Relaxed structures from a DFT study of La on Ir's site at the coherent twin boundary on (111) in Ir (Fm-3m)

They can include metastable forms and reference structures, such as a clean host or a free molecule. Learned potentials proposed many of the starting structures, and made any amorphous part.

A guest at one site (Ir191La), relaxed in r2SCAN:
192
Lattice="8.1569 -4.7094 0 0 9.4187 0 0 0 35.5277" pbc="T T T"
Ir 5.438 -3.14 2.194
Ir 1.36 -0.784 2.186
Ir 4.078 -0.784 2.186
Ir 6.797 -0.785 2.195
Ir 0.001 1.569 2.186
Ir 2.719 1.57 2.196
Ir 5.437 1.569 2.186
Ir 1.36 3.924 2.186
Ir 4.078 3.924 2.186
Ir 6.798 3.925 2.195
Ir 0 6.279 2.194
Ir 2.719 6.278 2.195
Ir 6.803 -3.919 4.417
Ir 5.431 -1.568 4.417
Ir 8.13 -1.554 4.376
Ir 1.358 0.784 4.411
Ir 4.08 0.784 4.411
Ir 6.792 0.79 4.417
Ir 2.719 3.142 4.411
Ir 5.465 3.155 4.376
Ir 1.357 5.487 4.417
Ir 4.08 5.487 4.417
Ir 2.719 7.818 4.376
Ir 0.007 7.851 4.417
Ir 6.791 -2.351 6.622
Ir 2.719 -0.051 6.566
Ir 0.014 0.008 6.645
Ir 5.424 0.008 6.645
Ir 8.151 0.004 6.622
Ir 1.315 2.38 6.566
Ir 4.123 2.38 6.566
Ir 6.804 2.358 6.622
Ir 2.719 4.693 6.645
Ir 5.444 4.713 6.622
Ir 1.359 7.057 6.622
Ir 4.079 7.057 6.622
Ir 5.438 -3.14 8.878
Ir 8.067 -3.131 8.878
Ir 4.117 -0.867 8.878
Ir 6.795 -0.784 8.878
La 2.719 1.57 8.878
Ir 5.528 1.578 8.878
Ir 6.8 3.926 8.878
Ir 1.307 3.999 8.878
Ir 4.131 3.999 8.878
Ir 0 6.279 8.878
Ir 2.719 6.277 8.878
Ir 1.321 8.552 8.878
Ir 6.791 -2.351 11.135
Ir 0.014 0.008 11.112
Ir 5.424 0.008 11.112
Ir 8.151 0.004 11.135
Ir 6.804 2.358 11.135
Ir 2.719 4.693 11.112
Ir 5.444 4.713 11.135
Ir 1.359 7.057 11.135
Ir 4.079 7.057 11.135
Ir 2.719 -0.051 11.191
Ir 1.315 2.38 11.191
Ir 4.123 2.38 11.191
Ir 6.803 -3.919 13.34
Ir 5.431 -1.568 13.34
Ir 1.358 0.784 13.346
Ir 4.08 0.784 13.346
Ir 6.792 0.79 13.34
Ir 2.719 3.142 13.346
Ir 1.357 5.487 13.34
Ir 4.08 5.487 13.34
Ir 0.007 7.851 13.34
Ir 8.13 -1.554 13.381
Ir 5.465 3.155 13.381
Ir 2.719 7.818 13.381
Ir 5.438 -3.14 15.563
Ir 1.36 -0.784 15.571
Ir 4.078 -0.784 15.571
Ir 6.797 -0.785 15.562
Ir 0.001 1.569 15.571
Ir 2.719 1.57 15.56
Ir 5.437 1.569 15.571
Ir 1.36 3.924 15.571
Ir 4.078 3.924 15.571
Ir 6.798 3.925 15.562
Ir 0 6.279 15.563
Ir 2.719 6.278 15.562
Ir 6.795 -2.353 17.784
Ir -0.001 0 17.78
Ir 2.719 0 17.782
Ir 5.439 0 17.78
Ir 8.155 0.001 17.784
Ir 1.36 2.355 17.782
Ir 4.078 2.355 17.782
Ir 6.8 2.356 17.784
Ir 2.719 4.71 17.78
Ir 5.44 4.711 17.784
Ir 1.359 7.061 17.784
Ir 4.078 7.061 17.784
Ir 6.798 -3.924 19.996
Ir 2.719 -1.569 19.998
Ir 5.437 -1.57 19.996
Ir 1.362 0.786 19.999
Ir 4.076 0.786 19.999
Ir 6.797 0.785 19.996
Ir 0 3.139 19.998
Ir 2.719 3.137 19.999
Ir 5.438 3.139 19.998
Ir 1.359 5.494 19.996
Ir 4.079 5.494 19.996
Ir 0 7.849 19.996
Ir 5.438 -3.14 22.216
Ir 1.359 -0.785 22.215
Ir 4.078 -0.785 22.215
Ir 6.797 -0.784 22.214
Ir 0 1.57 22.215
Ir 2.719 1.57 22.217
Ir 5.438 1.57 22.215
Ir 1.359 3.925 22.215
Ir 4.079 3.925 22.215
Ir 6.798 3.925 22.214
Ir 0 6.279 22.216
Ir 2.719 6.278 22.214
Ir 4.078 -2.355 24.419
Ir 6.797 -2.354 24.419
Ir -0.001 0 24.419
Ir 2.719 0 24.418
Ir 5.439 0 24.419
Ir 1.36 2.355 24.418
Ir 4.078 2.355 24.418
Ir 6.797 2.355 24.419
Ir 0 4.709 24.419
Ir 2.719 4.71 24.419
Ir 5.438 4.709 24.419
Ir 1.36 7.064 24.419
Ir 6.797 -3.924 26.642
Ir 2.719 -1.57 26.642
Ir 5.438 -1.57 26.642
Ir 1.36 0.785 26.642
Ir 4.078 0.785 26.642
Ir 6.798 0.785 26.642
Ir 0 3.14 26.642
Ir 2.719 3.139 26.642
Ir 5.438 3.14 26.642
Ir 1.359 5.495 26.642
Ir 4.079 5.495 26.642
Ir 0 7.848 26.642
Ir 4.078 -2.355 28.866
Ir 6.797 -2.354 28.866
Ir -0.001 0 28.866
Ir 2.719 0 28.866
Ir 5.439 0 28.866
Ir 1.36 2.355 28.866
Ir 4.078 2.355 28.866
Ir 6.797 2.355 28.866
Ir 0 4.709 28.866
Ir 2.719 4.71 28.866
Ir 5.438 4.709 28.866
Ir 1.36 7.064 28.866
Ir 5.438 -3.14 31.069
Ir 1.359 -0.785 31.069
Ir 4.078 -0.785 31.069
Ir 6.797 -0.784 31.071
Ir 0 1.57 31.069
Ir 2.719 1.57 31.068
Ir 5.438 1.57 31.069
Ir 1.359 3.925 31.069
Ir 4.079 3.925 31.069
Ir 6.798 3.925 31.071
Ir 0 6.279 31.069
Ir 2.719 6.278 31.071
Ir 6.798 -3.924 33.288
Ir 2.719 -1.569 33.287
Ir 5.437 -1.57 33.288
Ir 1.362 0.786 33.286
Ir 4.076 0.786 33.286
Ir 6.797 0.785 33.288
Ir 0 3.139 33.287
Ir 2.719 3.137 33.286
Ir 5.438 3.139 33.287
Ir 1.359 5.494 33.288
Ir 4.079 5.494 33.288
Ir 0 7.849 33.288
Ir 6.795 -2.353 35.501
Ir -0.001 0 35.505
Ir 2.719 0 35.503
Ir 5.439 0 35.505
Ir 8.155 0.001 35.501
Ir 1.36 2.355 35.503
Ir 4.078 2.355 35.503
Ir 6.8 2.356 35.501
Ir 2.719 4.71 35.505
Ir 5.44 4.711 35.501
Ir 1.359 7.061 35.501
Ir 4.078 7.061 35.501

A guest at one site (Ir191La), relaxed in r2SCAN:
192
Lattice="8.1569 -4.7094 0 0 9.4187 0 0 0 35.5277" pbc="T T T"
Ir 5.416 -3.127 2.158
Ir 1.362 -0.786 2.187
Ir 4.075 -0.781 2.195
Ir 6.795 -0.79 2.195
Ir 0 1.573 2.187
Ir 2.741 1.582 2.158
Ir 5.443 1.57 2.195
Ir 1.362 3.92 2.195
Ir 4.082 3.929 2.195
Ir 6.795 3.923 2.187
Ir 0 6.254 2.158
Ir 2.714 6.28 2.195
Ir 6.755 -3.9 4.349
Ir 1.402 0.809 4.349
Ir 0 7.8 4.349
Ir 2.707 -1.563 4.435
Ir 5.431 -1.566 4.414
Ir 4.085 0.79 4.414
Ir 6.798 0.777 4.414
Ir 0 3.126 4.435
Ir 2.726 3.143 4.414
Ir 5.45 3.146 4.435
Ir 1.359 5.486 4.414
Ir 4.072 5.499 4.414
Ir 4.078 -2.354 6.644
Ir 6.758 -2.289 6.644
Ir 2.795 0.001 6.644
Ir 5.438 0 6.639
Ir 6.76 2.288 6.644
Ir 1.399 2.42 6.644
Ir 4.079 2.355 6.644
Ir 0 4.709 6.644
Ir 2.719 4.709 6.639
Ir 5.362 4.711 6.644
Ir 1.396 6.998 6.644
La 0 0 6.706
Ir 5.455 -3.149 8.884
Ir 4.09 -0.78 8.894
Ir 6.788 -0.777 8.894
Ir 2.702 1.56 8.884
Ir 5.436 1.557 8.894
Ir 1.369 3.932 8.894
Ir 4.067 3.929 8.894
Ir 0 6.298 8.884
Ir 2.721 6.267 8.894
Ir 1.436 -0.829 8.984
Ir 0 1.658 8.984
Ir 6.721 3.88 8.984
Ir 4.078 -2.354 11.13
Ir 6.783 -2.351 11.149
Ir 0 0 11.126
Ir 2.729 0.011 11.149
Ir 5.438 0 11.134
Ir 6.802 2.34 11.149
Ir 1.374 2.358 11.149
Ir 4.079 2.355 11.13
Ir 0 4.709 11.13
Ir 2.719 4.709 11.134
Ir 5.428 4.72 11.149
Ir 1.355 7.05 11.149
Ir 6.797 -3.924 13.339
Ir 2.721 -1.571 13.344
Ir 5.434 -1.568 13.346
Ir 1.36 0.785 13.339
Ir 4.082 0.787 13.346
Ir 6.798 0.781 13.346
Ir 0 3.142 13.344
Ir 2.722 3.141 13.346
Ir 5.435 3.138 13.344
Ir 1.359 5.49 13.346
Ir 4.075 5.496 13.346
Ir 0 7.848 13.339
Ir 5.437 -3.139 15.562
Ir 1.359 -0.785 15.558
Ir 4.077 -0.783 15.563
Ir 6.797 -0.786 15.563
Ir 0 1.569 15.558
Ir 2.72 1.57 15.562
Ir 5.44 1.57 15.563
Ir 1.36 3.923 15.563
Ir 4.079 3.926 15.563
Ir 6.798 3.925 15.558
Ir 0 6.278 15.562
Ir 2.717 6.279 15.563
Ir 4.079 -2.355 17.776
Ir 6.797 -2.356 17.777
Ir 0 0 17.775
Ir 2.718 0 17.777
Ir 5.438 0 17.776
Ir 1.359 2.354 17.777
Ir 4.078 2.355 17.776
Ir 6.798 2.355 17.777
Ir 0 4.71 17.776
Ir 2.719 4.709 17.776
Ir 5.439 4.71 17.777
Ir 1.359 7.065 17.777
Ir 6.798 -3.925 19.992
Ir 2.719 -1.57 19.991
Ir 5.438 -1.57 19.992
Ir 1.359 0.785 19.992
Ir 4.079 0.785 19.992
Ir 6.797 0.785 19.992
Ir 0 3.14 19.991
Ir 2.719 3.14 19.992
Ir 5.438 3.14 19.991
Ir 1.36 5.494 19.992
Ir 4.078 5.494 19.992
Ir 0 7.849 19.992
Ir 5.438 -3.14 22.21
Ir 1.359 -0.785 22.21
Ir 4.079 -0.785 22.21
Ir 6.798 -0.785 22.21
Ir 0 1.569 22.21
Ir 2.719 1.57 22.21
Ir 5.438 1.57 22.21
Ir 1.359 3.925 22.21
Ir 4.078 3.924 22.21
Ir 6.798 3.925 22.21
Ir 0 6.279 22.21
Ir 2.719 6.279 22.21
Ir 4.078 -2.355 24.414
Ir 6.797 -2.354 24.413
Ir 0 0 24.413
Ir 2.719 0 24.413
Ir 5.438 0 24.414
Ir 1.36 2.355 24.413
Ir 4.078 2.355 24.414
Ir 6.797 2.354 24.413
Ir 0 4.709 24.414
Ir 2.719 4.709 24.414
Ir 5.438 4.709 24.413
Ir 1.36 7.064 24.413
Ir 6.799 -3.925 26.638
Ir 2.72 -1.57 26.637
Ir 5.438 -1.57 26.637
Ir 1.358 0.784 26.638
Ir 4.078 0.785 26.637
Ir 6.798 0.785 26.637
Ir 0 3.14 26.637
Ir 2.719 3.139 26.637
Ir 5.437 3.139 26.637
Ir 1.359 5.494 26.637
Ir 4.079 5.495 26.637
Ir 0 7.85 26.638
Ir 4.078 -2.354 28.862
Ir 6.797 -2.354 28.86
Ir 0 0 28.861
Ir 2.72 0 28.86
Ir 5.438 0 28.86
Ir 1.359 2.355 28.86
Ir 4.079 2.355 28.862
Ir 6.797 2.354 28.86
Ir 0 4.709 28.862
Ir 2.719 4.709 28.86
Ir 5.437 4.709 28.86
Ir 1.36 7.064 28.86
Ir 5.438 -3.14 31.064
Ir 1.358 -0.784 31.062
Ir 4.078 -0.784 31.066
Ir 6.797 -0.785 31.066
Ir 0 1.568 31.062
Ir 2.719 1.57 31.064
Ir 5.439 1.57 31.066
Ir 1.36 3.924 31.066
Ir 4.079 3.925 31.066
Ir 6.799 3.926 31.062
Ir 0 6.279 31.064
Ir 2.718 6.279 31.066
Ir 6.797 -3.925 33.283
Ir 2.719 -1.57 33.284
Ir 5.436 -1.569 33.282
Ir 1.359 0.785 33.283
Ir 4.08 0.786 33.282
Ir 6.798 0.783 33.282
Ir 0 3.14 33.284
Ir 2.721 3.14 33.282
Ir 5.438 3.139 33.284
Ir 1.359 5.492 33.282
Ir 4.077 5.495 33.282
Ir 0 7.849 33.283
Ir 4.078 -2.354 35.503
Ir 6.798 -2.354 35.494
Ir 0 0 35.503
Ir 2.719 -0.001 35.494
Ir 5.438 0 35.501
Ir 1.359 2.355 35.494
Ir 4.079 2.355 35.503
Ir 6.797 2.355 35.494
Ir 0 4.709 35.503
Ir 2.719 4.709 35.501
Ir 5.438 4.709 35.494
Ir 1.36 7.065 35.494

A guest at one site (Ir191La), relaxed in r2SCAN:
192
Lattice="8.1569 -4.7094 0 0 9.4187 0 0 0 35.5277" pbc="T T T"
Ir 8.109 -3.112 2.117
Ir 2.767 1.597 2.117
Ir 1.359 8.579 2.117
Ir 4.067 -0.778 2.213
Ir 6.792 -0.781 2.197
Ir 5.444 1.572 2.197
Ir 8.156 1.563 2.197
Ir 1.359 3.911 2.213
Ir 4.084 3.929 2.197
Ir 6.809 3.931 2.213
Ir 2.72 6.273 2.197
Ir 5.432 6.282 2.197
Ir 5.437 -1.569 4.442
Ir 8.117 -1.503 4.442
La 1.359 0.785 4.424
Ir 4.156 0.787 4.442
Ir 6.797 0.785 4.441
Ir 5.439 3.14 4.442
Ir 8.119 3.071 4.442
Ir 2.759 3.206 4.442
Ir 1.359 5.493 4.442
Ir 4.078 5.494 4.441
Ir 6.72 5.496 4.442
Ir 2.756 7.781 4.442
Ir 4.085 -2.359 6.669
Ir 6.808 -2.361 6.653
Ir 2.759 -0.023 6.746
Ir 5.445 -0.003 6.669
Ir 4.068 2.349 6.653
Ir 1.359 2.401 6.746
Ir 6.791 2.35 6.669
Ir -0.001 4.717 6.669
Ir 2.72 4.717 6.669
Ir 5.431 4.706 6.669
Ir 8.116 4.686 6.746
Ir 1.359 7.076 6.653
Ir 8.15 -3.136 8.912
Ir 4.1 -0.797 8.943
Ir 6.804 -0.784 8.897
Ir 2.725 1.573 8.912
Ir 5.436 1.563 8.897
Ir 8.152 1.575 8.897
Ir 1.359 3.949 8.943
Ir 4.072 3.926 8.897
Ir 6.776 3.912 8.943
Ir 2.723 6.284 8.897
Ir 5.44 6.273 8.897
Ir 1.359 8.626 8.912
Ir 4.082 -2.357 11.135
Ir 6.797 -2.355 11.132
Ir 2.72 -0.001 11.133
Ir 5.442 -0.002 11.135
Ir 1.359 2.356 11.133
Ir 4.079 2.355 11.132
Ir 6.794 2.352 11.135
Ir 0 4.714 11.135
Ir 2.719 4.714 11.135
Ir 5.434 4.707 11.135
Ir 8.156 4.709 11.133
Ir 1.359 7.064 11.132
Ir 6.796 -3.924 13.338
Ir 5.438 -1.57 13.339
Ir 8.156 -1.569 13.338
Ir 1.359 0.785 13.335
Ir 4.079 0.786 13.338
Ir 6.797 0.785 13.337
Ir 2.72 3.14 13.338
Ir 5.438 3.14 13.339
Ir 1.359 5.494 13.339
Ir 4.078 5.494 13.337
Ir 0 7.848 13.338
Ir 2.719 7.848 13.338
Ir 5.439 -3.139 15.557
Ir 1.359 -0.785 15.555
Ir 4.078 -0.785 15.556
Ir 6.797 -0.786 15.557
Ir 0 1.57 15.555
Ir 2.719 1.57 15.555
Ir 5.437 1.57 15.557
Ir 1.359 3.924 15.556
Ir 4.078 3.923 15.557
Ir 6.798 3.925 15.556
Ir 0.001 6.28 15.557
Ir 2.718 6.28 15.557
Ir 4.079 -2.355 17.771
Ir 6.798 -2.355 17.772
Ir 0 0 17.77
Ir 2.719 0 17.77
Ir 5.438 0 17.771
Ir 1.359 2.355 17.77
Ir 4.078 2.355 17.772
Ir 6.797 2.355 17.771
Ir 0 4.71 17.771
Ir 2.719 4.71 17.771
Ir 5.438 4.709 17.771
Ir 1.359 7.064 17.772
Ir 6.798 -3.924 19.986
Ir 2.719 -1.57 19.986
Ir 5.438 -1.57 19.987
Ir 1.359 0.785 19.987
Ir 4.078 0.785 19.986
Ir 6.797 0.785 19.986
Ir 0 3.139 19.986
Ir 2.719 3.139 19.986
Ir 5.438 3.14 19.987
Ir 1.359 5.494 19.987
Ir 4.078 5.494 19.986
Ir 0 7.849 19.986
Ir 5.438 -3.14 22.204
Ir 1.359 -0.785 22.204
Ir 4.079 -0.785 22.204
Ir 6.797 -0.785 22.204
Ir 0 1.57 22.204
Ir 2.719 1.57 22.204
Ir 5.438 1.57 22.204
Ir 1.359 3.925 22.204
Ir 4.078 3.925 22.204
Ir 6.797 3.924 22.204
Ir 0 6.279 22.204
Ir 2.719 6.279 22.204
Ir 4.079 -2.355 24.408
Ir 6.797 -2.354 24.407
Ir 0 0 24.408
Ir 2.718 0 24.408
Ir 5.438 0 24.408
Ir 1.359 2.354 24.408
Ir 4.079 2.355 24.407
Ir 6.797 2.355 24.408
Ir 0 4.71 24.408
Ir 2.719 4.71 24.408
Ir 5.438 4.709 24.408
Ir 1.359 7.063 24.407
Ir 6.797 -3.924 26.631
Ir 2.719 -1.57 26.631
Ir 5.438 -1.57 26.633
Ir 1.359 0.785 26.632
Ir 4.079 0.785 26.631
Ir 6.797 0.785 26.631
Ir 0 3.14 26.631
Ir 2.719 3.14 26.631
Ir 5.438 3.14 26.633
Ir 1.359 5.494 26.633
Ir 4.078 5.494 26.631
Ir 0 7.849 26.631
Ir 4.078 -2.354 28.857
Ir 6.798 -2.355 28.855
Ir 0.002 0.001 28.854
Ir 2.717 0.001 28.854
Ir 5.437 0 28.857
Ir 1.359 2.353 28.854
Ir 4.078 2.355 28.855
Ir 6.798 2.355 28.857
Ir 0 4.709 28.857
Ir 2.719 4.709 28.857
Ir 5.438 4.709 28.857
Ir 1.359 7.064 28.855
Ir 5.436 -3.138 31.058
Ir 1.359 -0.785 31.059
Ir 4.078 -0.785 31.061
Ir 6.795 -0.784 31.058
Ir 0 1.57 31.059
Ir 2.719 1.57 31.059
Ir 5.44 1.571 31.058
Ir 1.359 3.924 31.061
Ir 4.081 3.926 31.058
Ir 6.798 3.925 31.061
Ir 0 6.277 31.058
Ir 2.719 6.277 31.058
Ir 6.797 -3.925 33.273
Ir 2.72 -1.57 33.273
Ir 5.437 -1.569 33.283
Ir 1.359 0.785 33.282
Ir 4.079 0.784 33.273
Ir 6.797 0.785 33.283
Ir 0 3.14 33.273
Ir 2.719 3.14 33.273
Ir 5.439 3.14 33.283
Ir 1.359 5.494 33.283
Ir 4.078 5.494 33.283
Ir -0.001 7.849 33.273
Ir 6.773 -2.341 35.463
Ir 2.723 -0.002 35.491
Ir 5.435 0.004 35.505
Ir 8.155 -0.004 35.505
Ir 1.359 2.359 35.491
Ir 4.103 2.369 35.463
Ir 6.802 2.355 35.505
Ir 2.721 4.705 35.505
Ir 5.441 4.713 35.505
Ir 8.153 4.707 35.491
Ir 1.359 7.036 35.463
Ir 4.074 7.065 35.505

A guest at one site (Ir191La), relaxed in r2SCAN:
192
Lattice="8.1569 -4.7094 0 0 9.4187 0 0 0 35.5277" pbc="T T T"
Ir 5.438 -3.14 2.217
Ir 8.079 -3.141 2.217
Ir 4.118 -0.852 2.217
Ir 6.798 -0.785 2.217
La 2.719 1.57 2.215
Ir 5.516 1.569 2.217
Ir 6.797 3.924 2.217
Ir 1.321 3.993 2.217
Ir 4.117 3.993 2.217
Ir 0 6.279 2.217
Ir 2.719 6.28 2.217
Ir 1.319 8.567 2.217
Ir 2.719 -1.556 4.444
Ir 0.012 3.133 4.444
Ir 5.426 3.133 4.444
Ir 5.443 -1.573 4.462
Ir 1.314 0.758 4.538
Ir 4.124 0.758 4.538
Ir 6.803 0.782 4.462
Ir 8.152 3.136 4.462
Ir 2.719 3.193 4.538
Ir 1.359 5.5 4.462
Ir 4.079 5.5 4.462
Ir 6.792 5.492 4.462
Ir 6.801 -2.358 6.669
Ir 4.08 -2.35 6.669
Ir 2.719 -0.004 6.684
Ir 5.464 -0.015 6.709
Ir 1.356 2.357 6.684
Ir 4.082 2.357 6.684
Ir 6.794 2.351 6.669
Ir 0.005 4.708 6.669
Ir 2.719 4.739 6.709
Ir 5.433 4.708 6.669
Ir 8.131 4.694 6.709
Ir 1.358 7.069 6.669
Ir 5.438 -3.14 8.899
Ir 8.156 -3.14 8.909
Ir 4.08 -0.786 8.909
Ir 6.797 -0.785 8.899
Ir 2.719 1.57 8.898
Ir 5.439 1.569 8.909
Ir 1.359 3.926 8.909
Ir 4.079 3.926 8.909
Ir 6.798 3.925 8.899
Ir 0 6.279 8.899
Ir 2.719 6.279 8.899
Ir 1.358 8.633 8.909
Ir 6.797 -2.353 11.126
Ir 0 0 11.132
Ir 2.719 0.001 11.128
Ir 5.438 0 11.132
Ir 8.155 0 11.126
Ir 1.36 2.354 11.128
Ir 4.078 2.354 11.128
Ir 6.798 2.356 11.126
Ir 2.719 4.709 11.132
Ir 5.44 4.709 11.126
Ir 1.36 7.063 11.126
Ir 4.078 7.063 11.126
Ir 6.797 -3.925 13.333
Ir 2.719 -1.57 13.331
Ir 5.439 -1.57 13.333
Ir 1.359 0.785 13.332
Ir 4.079 0.785 13.332
Ir 6.798 0.784 13.333
Ir 0 3.14 13.331
Ir 2.719 3.14 13.332
Ir 5.438 3.14 13.331
Ir 1.36 5.495 13.333
Ir 4.078 5.495 13.333
Ir -0.001 7.849 13.333
Ir 6.797 -0.785 15.549
Ir 2.719 1.57 15.549
Ir 6.797 3.925 15.549
Ir 2.719 6.279 15.549
Ir 5.438 -3.14 15.551
Ir 1.36 -0.785 15.551
Ir 4.078 -0.785 15.551
Ir 0 1.57 15.551
Ir 5.438 1.57 15.551
Ir 1.359 3.924 15.551
Ir 4.079 3.924 15.551
Ir 0 6.279 15.551
Ir 4.078 -2.355 17.765
Ir 6.798 -2.354 17.765
Ir 0 0 17.766
Ir 2.719 0 17.766
Ir 5.438 0 17.766
Ir 1.36 2.355 17.766
Ir 4.078 2.355 17.766
Ir 6.797 2.355 17.765
Ir 0 4.709 17.765
Ir 2.719 4.709 17.766
Ir 5.438 4.709 17.765
Ir 1.36 7.064 17.765
Ir 6.797 -3.925 19.98
Ir 2.719 -1.57 19.981
Ir 5.439 -1.57 19.98
Ir 1.359 0.785 19.98
Ir 4.078 0.785 19.98
Ir 6.798 0.784 19.98
Ir 0 3.14 19.981
Ir 2.719 3.14 19.98
Ir 5.438 3.14 19.981
Ir 1.36 5.495 19.98
Ir 4.078 5.495 19.98
Ir -0.001 7.849 19.98
Ir 5.438 -3.14 22.199
Ir 1.36 -0.785 22.199
Ir 4.078 -0.785 22.199
Ir 6.797 -0.785 22.199
Ir 0 1.57 22.199
Ir 2.719 1.57 22.198
Ir 5.438 1.57 22.199
Ir 1.359 3.924 22.199
Ir 4.079 3.924 22.199
Ir 6.797 3.924 22.199
Ir 0 6.279 22.199
Ir 2.719 6.279 22.199
Ir 4.078 -2.355 24.403
Ir 6.797 -2.354 24.403
Ir -0.001 0 24.403
Ir 2.719 0 24.402
Ir 5.439 0 24.403
Ir 1.36 2.354 24.402
Ir 4.078 2.354 24.402
Ir 6.798 2.355 24.403
Ir 0 4.709 24.403
Ir 2.719 4.71 24.403
Ir 5.438 4.709 24.403
Ir 1.36 7.064 24.403
Ir 6.797 -3.924 26.628
Ir 2.719 -1.569 26.626
Ir 5.437 -1.57 26.628
Ir 1.361 0.786 26.624
Ir 4.077 0.786 26.624
Ir 6.797 0.785 26.628
Ir 0.001 3.139 26.626
Ir 2.719 3.138 26.624
Ir 5.437 3.139 26.626
Ir 1.359 5.494 26.628
Ir 4.079 5.494 26.628
Ir 0 7.849 26.628
Ir 6.795 -2.353 28.85
Ir 8.155 0.001 28.85
Ir 6.799 2.356 28.85
Ir 5.44 4.711 28.85
Ir 1.359 7.062 28.85
Ir 4.078 7.062 28.85
Ir -0.001 0 28.852
Ir 2.719 0 28.85
Ir 5.439 0 28.852
Ir 1.36 2.355 28.85
Ir 4.078 2.355 28.85
Ir 2.719 4.71 28.852
Ir 5.438 -3.14 31.059
Ir 1.359 -0.785 31.05
Ir 4.079 -0.785 31.05
Ir 6.797 -0.785 31.06
Ir 0 1.569 31.05
Ir 2.719 1.57 31.058
Ir 5.438 1.569 31.05
Ir 1.36 3.925 31.05
Ir 4.078 3.925 31.05
Ir 6.798 3.925 31.06
Ir 0 6.279 31.059
Ir 2.719 6.279 31.06
Ir 8.133 -1.556 33.243
Ir 5.461 3.153 33.243
Ir 2.719 7.822 33.243
Ir 6.8 -3.921 33.284
Ir 5.433 -1.569 33.284
Ir 1.356 0.783 33.272
Ir 4.082 0.783 33.272
Ir 6.794 0.789 33.284
Ir 2.719 3.144 33.272
Ir 1.358 5.49 33.284
Ir 4.08 5.49 33.284
Ir 0.005 7.85 33.284
Ir 2.719 -0.053 35.427
Ir 1.313 2.381 35.427
Ir 4.125 2.381 35.427
Ir 6.791 -2.352 35.503
Ir 0.012 0.007 35.521
Ir 5.426 0.007 35.521
Ir 8.151 0.004 35.503
Ir 6.804 2.358 35.503
Ir 2.719 4.696 35.521
Ir 5.444 4.713 35.503
Ir 1.359 7.057 35.503
Ir 4.079 7.057 35.503
